Relaxed crystal structures

Mg2InSbN4 (Pmn21), relaxed in r2SCANh:
{"group": "Pmn2_1", "cell": {"a": 6.814, "b": 5.928, "c": 5.468}, "sites": [["Mg", "4b", 0.2492, 0.1668, 0], ["In", "2a", 0, 0.3352, 0.4989], ["Sb", "2a", 0, 0.6701, 0.9952], ["N", "2a", 0, 0.3496, 0.1023], ["N", "2a", 0, 0.6774, 0.6323], ["N", "4b", 0.2355, 0.833, 0.117]]}
